Relaxed structures: I4/mmm In(110) on Pm-3m TiTc(110)

6 cells of In(110) on 5 of TiTc(110), with [1-13] along [1-1-2]; the film is strained by +3.5% and −1.7% in the plane and −1.6% along its normal. The learned potential PET-MAD placed the film on the substrate, for up to three pairs of terminations. DFT then relaxed up to 6 Å on each side of the interface, with the rest of the substrate held and the rest of the film rigid, and the same atoms of each slab alone.

The interface (In30Tc30Ti30), relaxed in r2SCAN+rVV10:
90
Lattice="-6.1761 4.3672 0 -3.088 -8.7343 0 0 0 35.84" pbc="T T F"
Ti -3.086 -6.556 6.746
Tc -7.718 -4.369 6.685
Tc -4.63 -4.369 6.685
Ti -6.174 -2.189 6.746
Ti -3.086 -2.189 6.746
Tc -7.718 -0.002 6.685
Tc -4.63 -0.002 6.685
Tc -1.542 -0.002 6.685
Ti -6.174 2.178 6.746
Ti -3.086 2.178 6.746
Tc -4.629 -6.552 8.813
Ti -9.26 -4.368 8.832
Ti -6.172 -4.368 8.832
Ti -3.084 -4.368 8.832
Tc -7.717 -2.185 8.813
Tc -4.629 -2.185 8.813
Tc -1.541 -2.185 8.813
Ti -6.172 -0.001 8.832
Ti -3.084 -0.001 8.832
Tc -4.629 2.183 8.813
Ti -3.09 -6.551 10.992
Tc -7.72 -4.368 10.989
Tc -4.632 -4.368 10.989
Tc -1.544 -4.368 10.989
Ti -6.178 -2.184 10.992
Ti -3.09 -2.184 10.992
Tc -4.632 -0.001 10.989
Tc -1.544 -0.001 10.989
Ti -6.178 2.183 10.992
Ti -3.09 2.183 10.992
Ti -3.089 -8.732 13.129
Ti -6.175 -4.364 13.137
Ti -3.091 -4.37 13.138
Ti -6.178 -0.003 13.129
Ti -3.09 0.001 13.139
Tc -4.636 -6.546 13.164
Tc -7.721 -2.184 13.154
Tc -4.631 -2.187 13.164
Tc -1.551 -2.183 13.151
Tc -4.629 2.183 13.152
Ti -3.088 -6.551 15.314
Ti -6.166 -6.53 15.314
Tc -7.731 -4.366 15.323
Ti -6.174 -2.183 15.319
Ti -3.103 -2.2 15.315
Tc -7.71 0.002 15.325
Tc -4.627 -0.002 15.328
Tc -1.549 0.002 15.326
Ti -6.176 2.182 15.281
Tc -4.631 -4.365 15.364
Ti -3.023 -4.4 17.417
Ti -6.233 -4.334 17.421
Ti -0.051 -0.052 17.375
Ti -6.121 0.044 17.382
Ti -3.086 0.01 17.377
Tc -7.714 -2.187 17.5
Tc -1.569 -2.189 17.5
Tc -4.613 2.194 17.499
Tc -4.622 -6.523 17.603
Tc -4.632 -2.201 17.616
In -6.186 2.159 19.738
In -3 -7.083 19.823
In -6.288 -1.636 19.848
In -4.629 -4.349 19.867
In -2.976 -1.682 19.872
In -3.191 1.736 19.852
In -1.595 0.334 22.099
In -2.863 -3.918 22.261
In -4.662 -1.035 22.349
In -6.033 -5.307 22.394
In -7.728 -2.536 22.427
In -6.047 1.926 22.558
In -3.757 -6.101 24.677
In -8.389 -4.645 24.677
In -5.301 -3.19 24.677
In -2.213 -1.734 24.677
In -6.845 -0.278 24.677
In -3.757 1.178 24.677
In -6.073 -5.38 26.969
In -2.985 -3.925 26.969
In -7.617 -2.469 26.969
In -4.529 -1.013 26.969
In -1.441 0.442 26.969
In -6.073 1.898 26.969
In -3.757 -6.104 29.288
In -8.389 -4.648 29.288
In -5.301 -3.192 29.288
In -2.213 -1.736 29.288
In -6.845 -0.281 29.288
In -3.757 1.175 29.288

The strained slab of I4/mmm In(110) alone (In30), relaxed in r2SCAN+rVV10:
30
Lattice="-6.1761 4.3672 0 -3.088 -8.7343 0 0 0 22.4" pbc="T T F"
In -3.761 -6.072 6.516
In -8.394 -4.616 6.516
In -5.305 -3.16 6.516
In -2.217 -1.704 6.516
In -6.849 -0.249 6.516
In -3.761 1.207 6.516
In -6.077 -5.346 8.841
In -2.989 -3.89 8.841
In -7.621 -2.434 8.841
In -4.533 -0.978 8.841
In -1.445 0.477 8.841
In -6.077 1.933 8.841
In -3.76 -6.073 11.2
In -8.392 -4.617 11.2
In -5.304 -3.162 11.2
In -2.216 -1.706 11.2
In -6.848 -0.25 11.2
In -3.76 1.205 11.2
In -6.076 -5.353 13.492
In -2.988 -3.897 13.492
In -7.62 -2.441 13.492
In -4.532 -0.985 13.492
In -1.444 0.47 13.492
In -6.076 1.926 13.492
In -3.76 -6.076 15.811
In -8.392 -4.62 15.811
In -5.304 -3.164 15.811
In -2.216 -1.709 15.811
In -6.848 -0.253 15.811
In -3.76 1.203 15.811
